Relaxed structures: ReOCl4

One point defect at a time was put into ReOCl4: O vacancy; Cl vacancy. The perfect cell has 30 atoms. Its lattice was held, and the atoms relaxed.

ReOCl4 (I4), spin-polarized, relaxed in r2SCAN+rVV10:
{"group": "I4", "cell": {"a": 8.349, "c": 3.979}, "sites": [["Cl", "8c", 0.0673, 0.2598, 0.8806], ["O", "2a", 0, 0, 0.4081], ["Re", "2a", 0, 0, 0.9841]]}

ReOCl4 (I4), spin-polarized, relaxed in rVV10:
{"group": "I4", "cell": {"a": 8.324, "c": 3.982}, "sites": [["Cl", "8c", 0.0689, 0.265, 0.8815], ["O", "2a", 0, 0, 0.4103], ["Re", "2a", 0, 0, 0.9784]]}

A neutral O vacancy in ReOCl4 (I4), 30-atom cell, spin-polarized, relaxed in r2SCAN+rVV10:
{"group": "I4", "cell": {"a": 8.349, "c": 19.896}, "sites": [["Cl", "8c", 0.0594, 0.7296, 0.621], ["Cl", "8c", 0.0653, 0.7349, 0.4213], ["Cl", "8c", 0.0664, 0.7378, 0.8179], ["Cl", "8c", 0.0714, 0.75, 0.213], ["Cl", "8c", 0.0715, 0.7501, 0.0265], ["O", "2a", 0, 0, 0.3282], ["O", "2a", 0, 0, 0.5233], ["O", "2a", 0, 0, 0.7146], ["O", "2a", 0, 0, 0.9112], ["Re", "2a", 0, 0, 0.2432], ["Re", "2a", 0, 0, 0.4349], ["Re", "2a", 0, 0, 0.6165], ["Re", "2a", 0, 0, 0.801], ["Re", "2a", 0, 0, 0.9961]]}

A neutral O vacancy in ReOCl4 (I4), 30-atom cell, spin-polarized, relaxed in rVV10 (doubtful):
{"group": "I4", "cell": {"a": 8.324, "c": 19.91}, "sites": [["Cl", "8c", 0.0611, 0.7263, 0.6202], ["Cl", "8c", 0.0643, 0.7288, 0.4223], ["Cl", "8c", 0.0696, 0.7324, 0.8188], ["Cl", "8c", 0.0731, 0.745, 0.211], ["Cl", "8c", 0.0746, 0.7458, 0.0284], ["O", "2a", 0, 0, 0.3279], ["O", "2a", 0, 0, 0.5226], ["O", "2a", 0, 0, 0.7139], ["O", "2a", 0, 0, 0.9121], ["Re", "2a", 0, 0, 0.2412], ["Re", "2a", 0, 0, 0.4314], ["Re", "2a", 0, 0, 0.6153], ["Re", "2a", 0, 0, 0.8021], ["Re", "2a", 0, 0, 0.9982]]}

A neutral Cl vacancy in ReOCl4 (I4), 30-atom cell, spin-polarized, relaxed in r2SCAN+rVV10:
29
Lattice="-8.3487 0 0 0 -8.3487 0 4.1743 4.1743 9.9478" pbc="T T T"
Re -0.233 -0.052 0.089
O -4.158 -4.117 0.396
Cl -2.359 -0.61 0.438
Cl -0.412 -6.195 0.508
Cl -7.658 -2.064 0.509
Re -4.156 -4.159 2.081
O -0.094 -0.017 2.285
Cl -3.614 -6.345 2.431
Cl -6.329 -4.721 2.479
Cl -1.982 -3.622 2.497
Cl -4.707 -1.994 2.543
Re -0.027 -0.01 3.984
Cl -0.58 -6.198 4.43
O -4.162 -4.199 4.387
Cl 0.566 -2.166 4.399
Cl -6.198 0.567 4.351
Cl -2.18 -0.579 4.468
Re -4.165 -4.183 6.08
O 0.03 -0.023 6.32
Cl 1.994 -4.731 6.432
Cl -1.979 -3.622 6.427
Cl -4.721 -2.002 6.454
Cl -3.617 1.99 6.485
Re 0.021 0.004 8.004
O -4.164 -4.166 8.338
Cl -2.138 -0.574 8.443
Cl 2.182 0.576 8.437
Cl -0.57 2.171 8.372
Cl 0.582 -2.152 8.482

A neutral Cl vacancy in ReOCl4 (I4), 30-atom cell, spin-polarized, relaxed in rVV10:
29
Lattice="-8.3239 0 0 0 -8.3239 0 4.162 4.162 9.9549" pbc="T T T"
Re -0.232 -0.052 0.162
O -4.149 -4.119 0.366
Cl -2.396 -0.619 0.415
Cl -0.445 -6.128 0.52
Cl -7.643 -2.121 0.518
Re -4.145 -4.154 2.084
O -0.074 -0.014 2.277
Cl -3.591 -6.372 2.417
Cl -6.349 -4.724 2.475
Cl -1.936 -3.601 2.478
Cl -4.706 -1.95 2.51
Re -0.01 -0.003 4.027
Cl -6.109 0.582 4.337
Cl -0.575 -6.126 4.43
O -4.144 -4.181 4.383
Cl 0.585 -2.199 4.414
Cl -2.223 -0.581 4.432
Re -4.142 -4.166 6.106
O 0.019 -0.01 6.3
Cl -1.928 -3.594 6.447
Cl 1.964 -4.726 6.46
Cl -4.711 -1.956 6.476
Cl -3.586 1.951 6.501
Re 0.012 0.004 8.019
O -4.139 -4.15 8.39
Cl -2.181 -0.595 8.438
Cl 2.21 0.587 8.426
Cl -0.598 2.205 8.378
Cl 0.588 -2.191 8.453
